Relaxed structures: Fm-3m Li2S(111) on R-3c Al2O3(0001)

4 cells of Li2S(111) on 3 of Al2O3(0001), with [1-10] along [10-10]; the film is strained by +2.8% and +2.8% in the plane and −0.9% along its normal. The learned potential PET-MAD placed the film on the substrate, for up to three pairs of terminations. DFT then relaxed up to 6 Å on each side of the interface, with the rest of the substrate held and the rest of the film rigid, and the same atoms of each slab alone.

The interface (48 Al, 48 Li, 72 O and 24 S atoms), relaxed in r2SCAN+rVV10:
192
Lattice="0 8.2256 0 -7.1236 -4.1128 0 0 0 48" pbc="T T F"
Al -2.374 -1.37 6.559
Al -4.748 2.742 6.559
Al 0.001 2.742 6.559
O -6.32 -2.845 6.752
O -4.053 -1.332 6.751
O -6.249 0.062 6.751
O -1.5 0.062 6.751
O -3.945 1.268 6.752
O -6.427 2.781 6.751
O -1.678 2.781 6.751
O -3.874 4.175 6.751
O -1.571 5.381 6.752
Al -2.374 1.37 7.634
Al -4.749 5.483 7.634
Al 0 5.483 7.634
Al -4.749 0 7.898
Al 0 0 7.898
Al -2.374 4.112 7.898
O -5.489 -1.463 8.898
O -3.112 0.089 8.898
O -5.646 1.371 8.899
O -0.896 1.371 8.899
O -3.115 2.649 8.898
O -5.486 4.202 8.898
O -0.737 4.202 8.898
O -3.271 5.484 8.899
O -0.74 6.762 8.898
Al -4.749 2.741 9.773
Al 0 2.741 9.773
Al -2.374 6.854 9.773
Al -4.749 -2.742 10.23
Al -2.375 1.371 10.23
Al 0 5.484 10.23
O -6.396 -2.631 11.075
O -3.829 -1.371 11.075
O -6.396 -0.111 11.075
O -1.647 -0.111 11.075
O -4.022 1.482 11.075
O -6.203 2.742 11.075
O -1.454 2.742 11.075
O -4.022 4.001 11.075
O -1.647 5.595 11.075
Al -4.749 0 11.913
Al 0 0 11.913
Al -2.374 4.113 11.913
Al -2.374 -1.371 12.396
Al -4.749 2.742 12.396
Al 0 2.742 12.396
O -5.476 -1.259 13.234
O -3.295 0 13.234
O -5.476 1.26 13.234
O -0.727 1.259 13.234
O -3.102 2.853 13.234
O -5.669 4.113 13.234
O -0.92 4.113 13.234
O -3.102 5.372 13.234
O -0.727 6.966 13.234
Al -4.749 -2.742 14.072
Al -2.374 1.371 14.072
Al 0 5.484 14.072
Al -4.749 0 14.555
Al 0 0 14.555
Al -2.374 4.113 14.555
O -6.203 -2.742 15.393
O -4.022 -1.482 15.393
O -6.396 0.111 15.393
O -1.647 0.111 15.393
O -3.829 1.371 15.393
O -6.396 2.63 15.393
O -1.647 2.631 15.393
O -4.022 4.224 15.393
O -1.454 5.484 15.393
Al -2.374 -1.371 16.231
Al -4.749 2.742 16.231
Al 0 2.742 16.231
Al -4.749 -2.742 16.713
Al -2.374 1.371 16.713
Al 0 5.484 16.713
O -5.669 -1.371 17.552
O -3.102 -0.111 17.552
O -5.476 1.482 17.552
O -0.727 1.482 17.552
O -3.295 2.742 17.552
O -5.476 4.001 17.552
O -0.727 4.001 17.552
O -3.102 5.595 17.552
O -0.92 6.855 17.552
Al -4.749 0 18.381
Al 0 0 18.407
Al -2.374 4.113 18.365
Al -7.119 -1.371 18.871
Al -2.376 -1.367 18.871
Al -4.752 2.739 18.871
O -6.38 -2.847 19.742
O -4.028 -1.268 19.73
O -6.208 0.01 19.73
O -1.468 0.011 19.742
O -4.011 1.259 19.73
O -6.399 2.836 19.743
O -1.641 2.841 19.681
O -3.843 4.114 19.681
O -1.639 5.384 19.681
Al -2.353 1.39 20.626
Al -4.743 5.456 20.626
Al -0.027 5.492 20.627
Al -2.374 4.113 20.94
Al -4.749 0 20.98
Al 0 0 21.07
O -3.045 2.675 21.802
O -0.794 4.251 21.803
O -3.284 5.413 21.802
O -0.841 1.4 21.893
O -5.49 4.142 21.893
O -0.791 6.797 21.892
O -5.453 -1.408 21.963
O -3.177 0.094 21.962
O -5.616 1.315 21.963
Al -4.652 2.701 22.464
Al -0.012 2.847 22.463
Al -2.458 6.792 22.462
Li -2.233 1.369 23.166
Li -4.823 5.361 23.17
Li -0.068 5.613 23.173
Li -4.747 -0.001 23.691
S -3.253 -1.821 24.635
S -7.071 -0.385 24.637
S -3.914 2.201 24.636
S -7.114 4.106 24.775
Li -2.371 4.112 25.237
Li -6.009 -2.256 25.585
Li -2.158 0.031 25.584
Li -6.062 2.215 25.587
Li -7.116 -0.084 27.113
Li -3.626 2.09 27.113
Li -3.489 6.209 27.112
Li -7.116 4.107 27.165
S -2.369 4.11 27.858
S -5.885 -2.067 27.962
S -2.384 0.04 27.962
S -5.959 2.016 27.963
Li -4.743 -0.003 28.734
Li -1.181 2.053 28.734
Li -4.743 4.11 28.734
Li -1.181 6.166 28.734
Li -5.929 -2.059 30.377
Li -2.367 -0.002 30.377
Li -5.929 2.054 30.377
Li -2.367 4.111 30.377
S -4.741 -0.002 31.174
S -1.179 2.054 31.174
S -4.741 4.11 31.174
S -1.179 6.167 31.174
Li -7.117 -0.003 31.971
Li -3.556 2.054 31.971
Li -7.117 4.11 31.971
Li -3.556 6.166 31.971
Li -4.742 -0.002 33.613
Li -1.18 2.054 33.613
Li -4.742 4.111 33.613
Li -1.18 6.167 33.613
S -7.116 -0.002 34.411
S -3.554 2.054 34.411
S -7.116 4.111 34.411
S -3.554 6.167 34.411
Li -5.93 -2.059 35.208
Li -2.368 -0.003 35.208
Li -5.93 2.054 35.208
Li -2.368 4.11 35.208
Li -7.116 -0.002 36.85
Li -3.554 2.054 36.85
Li -7.116 4.11 36.85
Li -3.554 6.167 36.85
S -5.928 -2.06 37.631
S -2.366 -0.003 37.631
S -5.928 2.053 37.631
S -2.366 4.11 37.631
Li -4.742 -0.005 38.439
Li -1.181 2.051 38.439
Li -4.742 4.108 38.439
Li -1.181 6.164 38.439
Li -5.926 -2.059 40.057
Li -2.364 -0.003 40.057
Li -5.926 2.053 40.057
Li -2.364 4.11 40.057
S -4.739 -0.006 40.882
S -1.178 2.051 40.882
S -4.739 4.107 40.882
S -1.178 6.164 40.882
Li -7.114 -0.005 41.49
Li -3.553 2.051 41.49
Li -7.114 4.108 41.49
Li -3.553 6.164 41.49

The strained slab of Fm-3m Li2S(111) alone (48 Li and 24 S atoms), relaxed in r2SCAN+rVV10:
72
Lattice="0 8.2256 0 -7.1236 -4.1128 0 0 0 30.72" pbc="T T F"
Li -4.743 -0.002 6.661
Li -1.181 2.054 6.661
Li -4.743 4.111 6.661
Li -1.181 6.167 6.661
S -7.116 -0.003 7.271
S -3.554 2.053 7.271
S -7.116 4.109 7.271
S -3.554 6.166 7.271
Li -5.929 -2.061 8.095
Li -2.368 -0.005 8.095
Li -5.929 2.052 8.095
Li -2.368 4.108 8.095
Li -7.117 -0.004 9.713
Li -3.556 2.052 9.713
Li -7.117 4.108 9.713
Li -3.556 6.165 9.713
S -5.928 -2.062 10.523
S -2.367 -0.006 10.523
S -5.928 2.05 10.523
S -2.367 4.107 10.523
Li -4.742 -0.007 11.303
Li -1.181 2.049 11.303
Li -4.742 4.106 11.303
Li -1.181 6.162 11.303
Li -5.929 -2.063 12.945
Li -2.367 -0.006 12.945
Li -5.929 2.05 12.945
Li -2.367 4.106 12.945
S -4.741 -0.006 13.743
S -1.179 2.05 13.743
S -4.741 4.106 13.743
S -1.179 6.163 13.743
Li -7.117 -0.007 14.54
Li -3.555 2.049 14.54
Li -7.117 4.106 14.54
Li -3.555 6.162 14.54
Li -4.741 -0.006 16.182
Li -1.18 2.05 16.182
Li -4.741 4.106 16.182
Li -1.18 6.163 16.182
S -7.115 -0.006 16.98
S -3.554 2.05 16.98
S -7.115 4.106 16.98
S -3.554 6.163 16.98
Li -5.93 -2.063 17.776
Li -2.368 -0.007 17.776
Li -5.93 2.049 17.776
Li -2.368 4.106 17.776
Li -7.116 -0.006 19.419
Li -3.554 2.05 19.419
Li -7.116 4.106 19.419
Li -3.554 6.163 19.419
S -5.928 -2.064 20.199
S -2.366 -0.007 20.199
S -5.928 2.049 20.199
S -2.366 4.105 20.199
Li -4.742 -0.009 21.008
Li -1.18 2.047 21.008
Li -4.742 4.104 21.008
Li -1.18 6.16 21.008
Li -5.925 -2.063 22.626
Li -2.364 -0.007 22.626
Li -5.925 2.049 22.626
Li -2.364 4.106 22.626
S -4.739 -0.01 23.45
S -1.177 2.047 23.45
S -4.739 4.103 23.45
S -1.177 6.159 23.45
Li -7.114 -0.009 24.059
Li -3.552 2.047 24.059
Li -7.114 4.104 24.059
Li -3.552 6.16 24.059
